Relaxed structures from a DFT study of these cases:
- the reaction GaCl3* + CO(g) → GaCl3(CO)* at a top Ga atom (originally bonded to 3 O) on bare β-Ga2O3(010)
- the reaction GaCl3(CO)* + 3 H* (on O) → Ga vacancy holding 3 H + GaCl3(CO)(g) at a top Ga atom (originally bonded to 3 O) on bare β-Ga2O3(010)
- the reaction Ga* + 3 HCl(g) + CO(g) → Ga vacancy holding 3 H + GaCl3(CO)(g) at a top Ga atom (originally bonded to 3 O) on bare β-Ga2O3(010)
- the etch reaction 1/2 Ga2O3(s) + 3 HCl(g) + CO(g) → GaCl3(CO)(g) + 1.5 H2O(g) of bulk Ga2O3 (C2/m)
- a top Ga atom (originally bonded to 3 O) carrying 3 Cl (the surface has 3 H on its O atoms) on bare β-Ga2O3(010)
- a top Ga atom (originally bonded to 3 O) carrying 3 Cl and 1 CO (the surface has 3 H on its O atoms) on bare β-Ga2O3(010)

They can include metastable forms and reference structures, such as a clean host or a free molecule. Learned potentials proposed many of the starting structures, and made any amorphous part.

A slab (Cl3Ga48H3O72), relaxed in r2SCAN+rVV10 with the first 40 atoms held:
126
Lattice="11.595 0 0 -2.9132 11.8541 0 0 0 27.5" pbc="T T F"
O 1.456 0.069 6.014
O 7.253 0.069 6.014
O 1.499 3.641 6.036
O 7.296 3.641 6.036
O 4.134 3.983 6
O 9.931 3.983 6
O -1.263 7.878 6
O 4.535 7.878 6
O 1.372 8.219 6.035
O 7.17 8.219 6.035
O 1.416 11.791 6.014
O 7.213 11.791 6.014
Ga 1.415 1.8 6.404
Ga 7.213 1.8 6.404
Ga -0.049 4.481 6.366
Ga 5.748 4.481 6.366
Ga 2.92 7.38 6.366
Ga 8.718 7.38 6.366
Ga 1.456 10.06 6.404
Ga 7.253 10.06 6.404
Ga 4.34 0.983 7.488
Ga 10.137 0.983 7.488
Ga 3.006 4.064 7.471
Ga 8.803 4.064 7.471
Ga -0.135 7.796 7.471
Ga 5.663 7.796 7.471
Ga -1.469 10.877 7.488
Ga 4.329 10.877 7.488
O 0.099 5.854 7.574
O 5.896 5.854 7.574
O 2.772 6.006 7.574
O 8.57 6.006 7.574
O 0.068 2.008 7.723
O 5.866 2.008 7.723
O 2.818 2.07 7.684
O 8.616 2.07 7.684
O 0.053 9.79 7.684
O 5.85 9.79 7.684
O 2.803 9.852 7.722
O 8.6 9.852 7.722
O 4.173 4.082 9.037
O 9.982 4.066 9.045
O 4.29 0.03 9.119
O 10.098 0.015 9.104
O 1.529 3.876 9.116
O 7.357 3.865 9.085
O -1.31 7.822 9.052
O 4.48 7.78 9.056
O 1.308 8.023 9.125
O 7.085 7.987 9.127
O -1.423 11.847 9.088
Ga 7.147 1.848 9.236
Ga -0.008 4.928 9.194
Ga 5.804 4.91 9.201
Ga 2.847 6.962 9.171
Ga 8.663 6.984 9.158
Ga 1.576 9.994 9.233
Ga 7.3 9.971 9.215
O 4.386 11.779 9.186
Ga 1.326 1.896 9.26
Ga 2.951 4.03 10.496
Ga 8.766 4.031 10.498
Ga 5.652 7.757 10.537
Ga -0.12 7.855 10.535
Ga 10.119 1.016 10.649
O 2.761 2.068 10.635
Ga -1.469 10.868 10.607
Ga 4.314 1.052 10.659
O 5.973 1.834 10.719
O 8.569 2.033 10.652
O 2.727 5.943 10.653
O 0.009 5.961 10.691
O 8.648 5.967 10.653
O 0.101 9.832 10.695
O 5.883 9.777 10.733
O 8.54 9.939 10.676
O 0.153 1.827 10.758
O 5.831 5.854 10.753
O 2.726 10.004 10.759
Ga 4.344 10.875 10.836
O 7.418 3.923 11.972
O 10.058 4.032 12.004
O 4.091 4.07 11.991
O 4.384 7.819 12.049
O 1.425 3.85 12.136
O 7.118 7.947 12.124
O -1.427 7.967 12.077
O 1.308 7.985 12.105
Ga 8.669 6.931 12.21
Ga 7.337 9.956 12.178
Ga 1.483 10.051 12.22
O 7.044 11.847 12.195
O 4.263 0.121 12.285
Ga 7.112 1.879 12.322
Ga 5.758 4.659 12.343
Ga -0.01 4.99 12.291
Ga 2.819 6.861 12.263
O -1.394 11.75 12.253
Ga 1.21 1.86 12.422
O 4.313 11.759 12.551
Ga 8.778 4.022 13.296
Ga 5.66 7.591 13.329
O 5.76 2.604 13.382
Ga 2.844 4.105 13.383
Ga -0.076 7.743 13.385
Ga -1.561 10.381 13.45
O 8.563 2.261 13.647
O 2.757 9.707 13.598
Ga 10.018 1.094 13.711
Ga 4.411 1.427 13.658
O 2.776 2.284 13.73
O 8.398 9.841 13.73
O 0 1.874 13.793
O 8.472 5.811 13.753
O 2.82 5.859 13.773
O 5.99 5.877 13.77
O -0.185 6.016 13.781
O 5.775 9.438 13.786
O 0.02 9.571 13.793
H 7.427 5.849 13.921
Ga 4.239 10.74 14.215
H 2.309 9.483 14.427
H 6.415 9.625 14.5
Cl 5.144 0.308 15.404
Cl 6.187 11.848 15.422
Cl 4.06 9.6 16.174

A slab (Cl3Ga48H3O72), relaxed in r2SCAN+rVV10 with the first 40 atoms held:
126
Lattice="11.595 0 0 -2.9132 11.8541 0 0 0 27.5" pbc="T T F"
O 1.456 0.069 6.014
O 7.253 0.069 6.014
O 1.499 3.641 6.036
O 7.296 3.641 6.036
O 4.134 3.983 6
O 9.931 3.983 6
O -1.263 7.878 6
O 4.535 7.878 6
O 1.372 8.219 6.035
O 7.17 8.219 6.035
O 1.416 11.791 6.014
O 7.213 11.791 6.014
Ga 1.415 1.8 6.404
Ga 7.213 1.8 6.404
Ga -0.049 4.481 6.366
Ga 5.748 4.481 6.366
Ga 2.92 7.38 6.366
Ga 8.718 7.38 6.366
Ga 1.456 10.06 6.404
Ga 7.253 10.06 6.404
Ga 4.34 0.983 7.488
Ga 10.137 0.983 7.488
Ga 3.006 4.064 7.471
Ga 8.803 4.064 7.471
Ga -0.135 7.796 7.471
Ga 5.663 7.796 7.471
Ga -1.469 10.877 7.488
Ga 4.329 10.877 7.488
O 0.099 5.854 7.574
O 5.896 5.854 7.574
O 2.772 6.006 7.574
O 8.57 6.006 7.574
O 0.068 2.008 7.723
O 5.866 2.008 7.723
O 2.818 2.07 7.684
O 8.616 2.07 7.684
O 0.053 9.79 7.684
O 5.85 9.79 7.684
O 2.803 9.852 7.722
O 8.6 9.852 7.722
O 4.177 4.088 9.032
O 9.985 4.058 9.043
O -1.309 7.825 9.049
O 4.292 0.028 9.118
O 10.099 0.016 9.105
O 1.529 3.876 9.114
O 7.362 3.87 9.083
O 4.48 7.772 9.06
O 1.311 8.019 9.13
O 7.082 7.985 9.129
O -1.421 11.842 9.087
Ga 7.147 1.856 9.235
Ga -0.013 4.927 9.192
Ga 5.811 4.913 9.203
Ga 2.845 6.956 9.176
Ga 8.664 6.983 9.164
Ga 1.581 9.991 9.236
Ga 7.302 9.971 9.216
O 4.387 11.784 9.185
Ga 1.325 1.89 9.256
Ga 2.945 4.022 10.477
Ga 8.78 4.044 10.51
Ga -0.129 7.848 10.538
Ga 5.657 7.755 10.536
Ga 10.115 1.023 10.646
O 2.756 2.059 10.626
Ga -1.459 10.858 10.602
Ga 4.319 1.056 10.653
O 5.97 1.854 10.719
O 8.563 2.035 10.652
O 2.738 5.939 10.669
O 0.019 5.955 10.689
O 8.652 5.971 10.651
O 0.111 9.825 10.697
O 5.894 9.782 10.738
O 8.545 9.938 10.675
O 0.153 1.825 10.754
O 5.815 5.843 10.771
O 2.736 10.012 10.757
Ga 4.353 10.885 10.838
O 7.42 3.936 11.959
O 4.071 4.02 11.968
O 10.051 4.002 12.012
O 1.412 3.839 12.147
O 4.398 7.847 12.054
O -1.409 7.942 12.079
O 7.133 7.927 12.126
O 1.341 7.99 12.113
O 9.962 0.014 12.199
Ga 1.497 10.049 12.22
Ga 7.352 9.977 12.177
O -1.381 11.74 12.244
O 4.277 0.124 12.281
Ga 7.151 1.907 12.312
Ga 5.751 4.585 12.309
Ga -0.04 4.978 12.288
Ga 2.84 6.877 12.263
Ga 8.683 6.868 12.271
Ga 1.198 1.833 12.414
O 4.32 11.786 12.543
Ga 8.75 4.118 13.341
Ga 5.722 7.658 13.308
O 5.767 2.643 13.364
Ga 2.821 4.049 13.357
Ga -0.065 7.736 13.38
Ga -1.547 10.375 13.449
Ga 4.44 1.431 13.638
O 8.565 2.318 13.641
O 2.779 9.732 13.594
Ga 10.004 1.146 13.703
O 2.786 2.248 13.742
O 8.408 9.851 13.726
O 0.021 1.849 13.808
O 3.023 5.813 13.778
O 8.542 5.846 13.759
O 5.556 5.88 13.792
O 0.039 6.01 13.779
O 5.812 9.489 13.772
O 0.036 9.569 13.787
H 4.533 5.826 13.963
Ga 4.245 10.786 14.222
H 2.345 9.48 14.423
H 6.454 9.679 14.485
Cl 9.069 0.034 15.416
Cl 5.255 0.342 15.384
Cl 4.091 9.548 16.145

A slab (Cl3Ga48H3O72), relaxed in r2SCAN+rVV10 with the first 40 atoms held:
126
Lattice="11.595 0 0 -2.9132 11.8541 0 0 0 27.5" pbc="T T F"
O 1.456 0.069 6.014
O 7.253 0.069 6.014
O 1.499 3.641 6.036
O 7.296 3.641 6.036
O 4.134 3.983 6
O 9.931 3.983 6
O -1.263 7.878 6
O 4.535 7.878 6
O 1.372 8.219 6.035
O 7.17 8.219 6.035
O 1.416 11.791 6.014
O 7.213 11.791 6.014
Ga 1.415 1.8 6.404
Ga 7.213 1.8 6.404
Ga -0.049 4.481 6.366
Ga 5.748 4.481 6.366
Ga 2.92 7.38 6.366
Ga 8.718 7.38 6.366
Ga 1.456 10.06 6.404
Ga 7.253 10.06 6.404
Ga 4.34 0.983 7.488
Ga 10.137 0.983 7.488
Ga 3.006 4.064 7.471
Ga 8.803 4.064 7.471
Ga -0.135 7.796 7.471
Ga 5.663 7.796 7.471
Ga -1.469 10.877 7.488
Ga 4.329 10.877 7.488
O 0.099 5.854 7.574
O 5.896 5.854 7.574
O 2.772 6.006 7.574
O 8.57 6.006 7.574
O 0.068 2.008 7.723
O 5.866 2.008 7.723
O 2.818 2.07 7.684
O 8.616 2.07 7.684
O 0.053 9.79 7.684
O 5.85 9.79 7.684
O 2.803 9.852 7.722
O 8.6 9.852 7.722
O 4.186 4.08 9.04
O 4.291 0.023 9.116
O 10.095 0.003 9.09
O 1.555 3.883 9.113
O 7.369 3.884 9.112
O 9.986 4.078 9.057
O -1.315 7.789 9.073
O 4.487 7.786 9.059
O 1.303 7.983 9.132
O 7.109 7.982 9.128
O -1.425 11.849 9.088
O 4.379 11.823 9.133
Ga 1.325 1.901 9.245
Ga 0.005 4.928 9.191
Ga 5.813 4.905 9.182
Ga 8.663 6.936 9.197
Ga 2.857 6.959 9.175
Ga 1.542 9.967 9.237
Ga 7.347 9.956 9.246
Ga 7.126 1.885 9.252
Ga 2.99 4.015 10.506
Ga 8.796 4.025 10.542
Ga 5.683 7.824 10.536
Ga 4.312 1.045 10.647
Ga 10.103 1.033 10.591
O 8.561 2.072 10.647
Ga -0.146 7.831 10.581
Ga -1.448 10.828 10.589
O 0.128 1.879 10.73
O 5.91 1.938 10.708
O 2.751 2.068 10.65
O 0.043 5.931 10.706
O 2.805 5.925 10.678
O 5.862 5.921 10.693
O 8.655 5.942 10.719
O 0.106 9.781 10.659
O 5.913 9.793 10.705
O 2.745 9.951 10.714
O 8.532 9.966 10.736
Ga 4.353 10.824 10.683
O 4.23 3.995 12.01
O 1.493 3.874 12.121
O 7.294 3.885 12.11
O 10.03 3.942 12.08
O 4.449 7.852 12.054
O 7.187 7.962 12.141
O 7.257 0.015 12.244
O 4.244 0.056 12.22
O 9.964 0.068 12.192
Ga 2.904 6.911 12.227
O -1.306 7.889 12.174
O 1.427 7.991 12.18
O -1.375 11.785 12.188
Ga 1.265 1.841 12.338
Ga -0.036 4.947 12.297
Ga 5.784 4.937 12.274
Ga 8.736 6.911 12.33
Ga 1.602 9.998 12.272
Ga 7.32 10.002 12.319
Ga 6.97 1.936 12.358
H 3.789 11.37 12.908
Ga 2.922 3.972 13.324
Ga 10.069 1.405 13.44
Ga 8.696 4.121 13.404
Ga 5.785 7.732 13.376
Ga -1.49 10.418 13.403
Ga 0.085 7.731 13.532
O 0.106 9.648 13.643
O 2.933 10.107 13.608
Ga 4.295 1.164 13.713
O 5.783 2.104 13.732
O 2.767 2.2 13.699
H 4.952 9.873 13.748
O 0.093 1.929 13.771
O 8.548 2.298 13.765
O 3.078 5.781 13.783
O 8.585 5.852 13.794
O 0.127 5.952 13.771
O 5.586 5.983 13.795
O 5.862 9.524 13.788
O 8.49 9.912 13.761
H 4.097 5.878 13.975
Ga 2.403 9.974 15.312
Cl 0.996 11.82 15.646
Cl 1.346 8.047 15.734
Cl 3.96 10.2 16.752

A slab (Cl3Ga48H3O72), relaxed in r2SCAN+rVV10 with the first 40 atoms held:
126
Lattice="11.595 0 0 -2.9132 11.8541 0 0 0 27.5" pbc="T T F"
O 1.456 0.069 6.014
O 7.253 0.069 6.014
O 1.499 3.641 6.036
O 7.296 3.641 6.036
O 4.134 3.983 6
O 9.931 3.983 6
O -1.263 7.878 6
O 4.535 7.878 6
O 1.372 8.219 6.035
O 7.17 8.219 6.035
O 1.416 11.791 6.014
O 7.213 11.791 6.014
Ga 1.415 1.8 6.404
Ga 7.213 1.8 6.404
Ga -0.049 4.481 6.366
Ga 5.748 4.481 6.366
Ga 2.92 7.38 6.366
Ga 8.718 7.38 6.366
Ga 1.456 10.06 6.404
Ga 7.253 10.06 6.404
Ga 4.34 0.983 7.488
Ga 10.137 0.983 7.488
Ga 3.006 4.064 7.471
Ga 8.803 4.064 7.471
Ga -0.135 7.796 7.471
Ga 5.663 7.796 7.471
Ga -1.469 10.877 7.488
Ga 4.329 10.877 7.488
O 0.099 5.854 7.574
O 5.896 5.854 7.574
O 2.772 6.006 7.574
O 8.57 6.006 7.574
O 0.068 2.008 7.723
O 5.866 2.008 7.723
O 2.818 2.07 7.684
O 8.616 2.07 7.684
O 0.053 9.79 7.684
O 5.85 9.79 7.684
O 2.803 9.852 7.722
O 8.6 9.852 7.722
O 4.176 4.072 9.049
O -1.319 7.806 9.048
O 10.09 0.027 9.118
O 1.546 3.872 9.124
O 7.372 3.886 9.094
O 9.984 4.088 9.052
O 4.487 7.776 9.077
O 1.315 7.989 9.141
O 7.097 7.985 9.126
O -1.412 11.842 9.098
O 4.365 11.823 9.13
O 1.387 11.851 9.09
Ga 7.14 1.887 9.241
Ga 0.008 4.926 9.194
Ga 5.805 4.894 9.165
Ga 2.869 6.932 9.198
Ga 8.65 6.963 9.178
Ga 1.558 9.954 9.23
Ga 1.324 1.895 9.254
Ga 7.333 9.971 9.251
Ga 2.981 3.993 10.532
Ga 8.785 4.062 10.523
Ga -0.154 7.843 10.532
Ga 4.336 1.044 10.577
O 2.781 2.057 10.632
Ga 5.678 7.808 10.583
Ga -1.475 10.855 10.621
Ga 10.102 1.026 10.669
O 0.141 1.851 10.741
O 5.919 1.954 10.698
O 8.556 2.075 10.656
O 2.794 5.894 10.694
O 5.829 5.893 10.679
O 0.058 5.959 10.696
O 8.628 5.981 10.701
O 0.106 9.804 10.695
O 5.899 9.778 10.658
O 2.743 9.969 10.739
O 8.521 9.969 10.745
Ga 4.372 10.807 10.669
O 10.05 4.036 12.011
O 1.462 3.843 12.13
O 4.207 3.92 12.085
O 7.332 3.919 12.055
O 4.417 7.752 12.085
O -1.375 7.926 12.091
O 7.257 0.025 12.222
O 4.281 0.079 12.209
O 9.989 0.051 12.234
Ga 5.756 4.876 12.216
O 1.405 8.003 12.169
O 7.091 7.964 12.174
Ga 1.557 9.978 12.239
O -1.354 11.787 12.249
Ga 7.139 1.969 12.299
Ga -0.009 4.982 12.294
Ga 2.86 6.83 12.304
Ga 8.654 6.954 12.299
Ga 7.283 9.999 12.341
Ga 1.137 1.859 12.405
H 3.59 11.561 12.751
Ga 4.322 1.504 13.384
Ga 2.846 4.085 13.409
Ga 8.781 4.089 13.353
Ga -0.027 7.742 13.398
Ga -1.496 10.394 13.43
Ga 5.616 7.819 13.495
O 5.746 9.691 13.519
O 5.914 2.095 13.697
O 8.595 2.299 13.654
O 5.973 5.946 13.74
O 8.517 9.78 13.741
O 2.86 10.086 13.718
Ga 10.023 1.12 13.779
O -0.009 1.959 13.797
O 2.746 2.259 13.776
O 2.917 5.813 13.802
O 8.505 5.831 13.77
O -0.035 6.009 13.789
O 0.11 9.599 13.76
H 6.976 5.88 13.943
H 2.263 10.225 14.47
Ga 4.602 10.279 14.798
Cl 4.67 8.085 15.63
Cl 6.591 11.765 15.567
Cl 3.423 11.334 16.287

A slab (Cl3Ga48H3O72), relaxed in r2SCAN+rVV10 with the first 40 atoms held:
126
Lattice="11.595 0 0 -2.9132 11.8541 0 0 0 27.5" pbc="T T F"
O 1.456 0.069 6.014
O 7.253 0.069 6.014
O 1.499 3.641 6.036
O 7.296 3.641 6.036
O 4.134 3.983 6
O 9.931 3.983 6
O -1.263 7.878 6
O 4.535 7.878 6
O 1.372 8.219 6.035
O 7.17 8.219 6.035
O 1.416 11.791 6.014
O 7.213 11.791 6.014
Ga 1.415 1.8 6.404
Ga 7.213 1.8 6.404
Ga -0.049 4.481 6.366
Ga 5.748 4.481 6.366
Ga 2.92 7.38 6.366
Ga 8.718 7.38 6.366
Ga 1.456 10.06 6.404
Ga 7.253 10.06 6.404
Ga 4.34 0.983 7.488
Ga 10.137 0.983 7.488
Ga 3.006 4.064 7.471
Ga 8.803 4.064 7.471
Ga -0.135 7.796 7.471
Ga 5.663 7.796 7.471
Ga -1.469 10.877 7.488
Ga 4.329 10.877 7.488
O 0.099 5.854 7.574
O 5.896 5.854 7.574
O 2.772 6.006 7.574
O 8.57 6.006 7.574
O 0.068 2.008 7.723
O 5.866 2.008 7.723
O 2.818 2.07 7.684
O 8.616 2.07 7.684
O 0.053 9.79 7.684
O 5.85 9.79 7.684
O 2.803 9.852 7.722
O 8.6 9.852 7.722
O 4.179 4.081 9.049
O 9.991 4.082 9.03
O -1.355 7.787 9.022
O 4.295 0.015 9.116
O 10.089 0.022 9.107
O 1.563 3.876 9.108
O 7.341 3.871 9.117
O 4.479 7.803 9.079
O 1.286 7.989 9.12
O 7.091 7.994 9.127
O -1.417 11.828 9.127
O 4.358 11.804 9.141
Ga 0.017 4.907 9.18
Ga 5.798 4.91 9.176
Ga 8.624 6.938 9.181
Ga 2.856 6.956 9.187
Ga 1.536 9.97 9.197
Ga 7.328 9.979 9.216
Ga 1.346 1.882 9.254
Ga 7.135 1.87 9.279
Ga 2.973 4.023 10.528
Ga 8.8 3.997 10.498
Ga -0.197 7.805 10.487
Ga 10.112 1.052 10.635
O 2.786 2.068 10.634
O 8.593 2.088 10.589
Ga 5.674 7.839 10.574
O 0.042 9.78 10.638
Ga 4.311 1.023 10.662
O 0.155 1.86 10.74
O 0.05 5.936 10.679
O 5.84 5.94 10.681
O 8.603 5.904 10.675
O 2.838 5.952 10.695
O 5.892 9.797 10.685
O 2.7 9.944 10.734
O 8.533 9.985 10.694
Ga 4.319 10.812 10.694
Ga -1.489 10.914 10.721
O 5.952 1.815 10.787
O 4.218 3.992 12.025
O 10.015 4.008 12.034
O -1.362 7.845 12.043
O 7.218 3.818 12.136
O 1.472 3.907 12.073
O 7.208 7.967 12.119
Ga 1.324 9.959 12.086
O 9.974 0.071 12.217
Ga 5.749 4.926 12.218
O 4.493 7.879 12.181
O 1.458 8.004 12.162
Ga 7.38 10.015 12.202
O 1.343 11.833 12.236
Ga -0.029 4.974 12.292
Ga 2.941 6.88 12.307
Ga 8.701 6.859 12.268
O -1.354 11.835 12.327
O 4.32 11.784 12.3
Ga 1.192 1.913 12.402
Ga 6.874 1.869 12.511
H 4.906 11.35 12.944
Ga 8.697 4.032 13.332
Ga 2.895 4.125 13.36
Ga -0.019 7.735 13.36
Ga 5.834 7.903 13.479
O 0.175 9.559 13.646
O 8.705 9.999 13.626
Ga 4.077 1.127 13.723
Ga 10.018 1.214 13.69
O 8.49 2.244 13.706
O 2.695 2.351 13.691
O 5.956 6.017 13.743
O 6.133 9.721 13.718
O -0.017 2.017 13.779
O 8.48 5.782 13.755
O 2.967 5.851 13.793
O -0.042 6.009 13.781
O 5.651 1.923 13.86
Ga -1.213 10.779 13.922
H 6.947 5.896 13.975
O 2.981 0.043 14.871
Ga 7.548 9.91 15.078
H 2.519 0.657 15.458
Cl 9.572 0.091 15.679
Cl 6.815 7.984 15.934
Cl -2.068 10.26 16.299

A slab (Cl3Ga48H3O72), relaxed in r2SCAN+rVV10 with the first 40 atoms held:
126
Lattice="11.595 0 0 -2.9132 11.8541 0 0 0 27.5" pbc="T T F"
O 1.456 0.069 6.014
O 7.253 0.069 6.014
O 1.499 3.641 6.036
O 7.296 3.641 6.036
O 4.134 3.983 6
O 9.931 3.983 6
O -1.263 7.878 6
O 4.535 7.878 6
O 1.372 8.219 6.035
O 7.17 8.219 6.035
O 1.416 11.791 6.014
O 7.213 11.791 6.014
Ga 1.415 1.8 6.404
Ga 7.213 1.8 6.404
Ga -0.049 4.481 6.366
Ga 5.748 4.481 6.366
Ga 2.92 7.38 6.366
Ga 8.718 7.38 6.366
Ga 1.456 10.06 6.404
Ga 7.253 10.06 6.404
Ga 4.34 0.983 7.488
Ga 10.137 0.983 7.488
Ga 3.006 4.064 7.471
Ga 8.803 4.064 7.471
Ga -0.135 7.796 7.471
Ga 5.663 7.796 7.471
Ga -1.469 10.877 7.488
Ga 4.329 10.877 7.488
O 0.099 5.854 7.574
O 5.896 5.854 7.574
O 2.772 6.006 7.574
O 8.57 6.006 7.574
O 0.068 2.008 7.723
O 5.866 2.008 7.723
O 2.818 2.07 7.684
O 8.616 2.07 7.684
O 0.053 9.79 7.684
O 5.85 9.79 7.684
O 2.803 9.852 7.722
O 8.6 9.852 7.722
O 4.179 4.081 9.049
O 9.992 4.082 9.03
O -1.355 7.788 9.022
O 4.295 0.015 9.116
O 10.088 0.022 9.107
O 1.563 3.875 9.108
O 7.342 3.872 9.116
O 4.479 7.803 9.079
O 1.286 7.989 9.12
O 7.091 7.994 9.127
O -1.417 11.827 9.127
O 4.357 11.804 9.141
Ga 0.017 4.907 9.18
Ga 5.798 4.91 9.176
Ga 8.624 6.938 9.18
Ga 2.856 6.957 9.187
Ga 1.536 9.97 9.197
Ga 7.328 9.978 9.216
Ga 1.346 1.882 9.254
Ga 7.136 1.869 9.279
Ga 2.973 4.023 10.528
Ga 8.801 3.997 10.497
Ga -0.198 7.805 10.487
Ga 10.112 1.051 10.635
O 2.786 2.068 10.635
O 8.593 2.088 10.589
Ga 5.674 7.84 10.574
O 0.042 9.78 10.638
Ga 4.312 1.024 10.661
O 0.156 1.86 10.741
O 0.05 5.936 10.678
O 5.841 5.94 10.681
O 8.604 5.904 10.675
O 2.839 5.952 10.695
O 5.892 9.797 10.685
O 2.7 9.943 10.733
O 8.533 9.985 10.694
Ga 4.319 10.813 10.694
Ga -1.489 10.914 10.722
O 5.952 1.816 10.787
O 4.218 3.992 12.025
O 10.015 4.008 12.034
O -1.362 7.846 12.043
O 7.218 3.818 12.137
O 1.472 3.907 12.073
O 7.208 7.966 12.118
Ga 1.324 9.959 12.086
O 9.975 0.071 12.217
Ga 5.749 4.926 12.218
O 4.493 7.878 12.181
O 1.459 8.004 12.164
Ga 7.38 10.014 12.202
O 1.344 11.833 12.235
Ga -0.029 4.974 12.292
Ga 2.942 6.88 12.307
Ga 8.702 6.859 12.267
O -1.355 11.835 12.329
O 4.321 11.784 12.3
Ga 1.193 1.912 12.402
Ga 6.876 1.87 12.511
H 4.906 11.35 12.944
Ga 8.698 4.032 13.332
Ga 2.894 4.124 13.359
Ga -0.018 7.735 13.361
Ga 5.834 7.903 13.478
O 0.175 9.558 13.647
O 8.706 9.997 13.626
Ga 4.079 1.126 13.722
Ga 10.018 1.214 13.69
O 8.49 2.244 13.706
O 2.695 2.35 13.689
O 5.956 6.017 13.743
O 6.133 9.719 13.72
O -0.017 2.017 13.779
O 2.967 5.85 13.793
O 8.48 5.783 13.754
O -0.043 6.009 13.781
O 5.651 1.924 13.858
Ga -1.212 10.779 13.922
H 6.947 5.897 13.975
O 2.985 0.042 14.872
Ga 7.55 9.91 15.078
H 2.523 0.659 15.456
Cl 9.568 0.09 15.678
Cl 6.822 7.987 15.937
Cl -2.066 10.272 16.298

A slab (Cl3Ga48H3O72), relaxed in r2SCAN+rVV10 with the first 40 atoms held:
126
Lattice="11.595 0 0 -2.9132 11.8541 0 0 0 27.5" pbc="T T F"
O 1.456 0.069 6.014
O 7.253 0.069 6.014
O 1.499 3.641 6.036
O 7.296 3.641 6.036
O 4.134 3.983 6
O 9.931 3.983 6
O -1.263 7.878 6
O 4.535 7.878 6
O 1.372 8.219 6.035
O 7.17 8.219 6.035
O 1.416 11.791 6.014
O 7.213 11.791 6.014
Ga 1.415 1.8 6.404
Ga 7.213 1.8 6.404
Ga -0.049 4.481 6.366
Ga 5.748 4.481 6.366
Ga 2.92 7.38 6.366
Ga 8.718 7.38 6.366
Ga 1.456 10.06 6.404
Ga 7.253 10.06 6.404
Ga 4.34 0.983 7.488
Ga 10.137 0.983 7.488
Ga 3.006 4.064 7.471
Ga 8.803 4.064 7.471
Ga -0.135 7.796 7.471
Ga 5.663 7.796 7.471
Ga -1.469 10.877 7.488
Ga 4.329 10.877 7.488
O 0.099 5.854 7.574
O 5.896 5.854 7.574
O 2.772 6.006 7.574
O 8.57 6.006 7.574
O 0.068 2.008 7.723
O 5.866 2.008 7.723
O 2.818 2.07 7.684
O 8.616 2.07 7.684
O 0.053 9.79 7.684
O 5.85 9.79 7.684
O 2.803 9.852 7.722
O 8.6 9.852 7.722
O 4.18 4.08 9.046
O 9.994 4.08 9.031
O -1.35 7.79 9.025
O 4.295 0.018 9.113
O 10.085 0.024 9.111
O 1.56 3.872 9.111
O 7.346 3.87 9.116
O 4.475 7.806 9.067
O 1.287 7.992 9.116
O 7.092 7.997 9.118
O -1.418 11.827 9.134
O 4.356 11.804 9.141
Ga 0.02 4.908 9.181
Ga 5.799 4.91 9.185
Ga 8.626 6.946 9.169
Ga 2.855 6.958 9.182
Ga 1.533 9.975 9.195
Ga 7.329 9.982 9.222
Ga 1.339 1.881 9.261
Ga 7.137 1.868 9.275
Ga 2.983 4.023 10.529
Ga 8.798 3.996 10.49
Ga -0.18 7.811 10.486
O 2.784 2.072 10.636
O 8.593 2.087 10.605
Ga 5.668 7.838 10.558
O 0.038 9.79 10.637
Ga 4.309 1.029 10.654
Ga 10.105 1.032 10.655
O 0.043 5.938 10.679
O 2.828 5.949 10.683
O 5.839 5.94 10.684
O 8.602 5.904 10.661
O 5.89 9.797 10.684
O 2.692 9.945 10.734
O 8.529 9.996 10.705
Ga 4.315 10.803 10.691
Ga -1.493 10.925 10.74
O 0.149 1.843 10.755
O 5.946 1.832 10.773
O 4.223 4.014 12.031
O 10.002 4.048 12.041
O -1.359 7.86 12.036
O 7.218 3.835 12.145
O 1.465 3.907 12.073
O 4.472 7.895 12.141
O 1.439 8 12.143
O 7.209 7.969 12.072
Ga 1.316 9.97 12.085
O 9.955 0.04 12.24
Ga 8.705 6.9 12.208
Ga 7.383 9.986 12.227
O 1.343 11.845 12.226
Ga -0.02 4.984 12.296
Ga 5.746 4.974 12.274
Ga 2.936 6.885 12.289
O 4.304 11.792 12.288
Ga 1.188 1.913 12.419
O -1.363 11.835 12.36
Ga 6.864 1.88 12.488
H 4.907 11.386 12.931
Ga 8.694 3.985 13.317
Ga 2.894 4.133 13.356
Ga -0.018 7.742 13.362
Ga 5.815 7.829 13.442
O 0.179 9.56 13.644
O 8.714 9.964 13.638
Ga 4.088 1.147 13.712
Ga 10.019 1.181 13.716
O 8.487 2.217 13.713
O 2.69 2.358 13.69
O -0.048 2.045 13.77
O 5.656 1.952 13.844
O 8.477 5.792 13.75
O 2.909 5.864 13.78
O -0.112 6.019 13.784
O 6.015 6.04 13.754
O 6.151 9.609 13.775
H 7.437 5.905 13.941
Ga -1.205 10.784 13.967
O 3.071 0.035 14.864
Ga 7.573 9.843 15.102
H 2.652 0.591 15.533
Cl 9.571 0.04 15.672
Cl 7.046 8.008 16.149
Cl -1.968 10.396 16.257
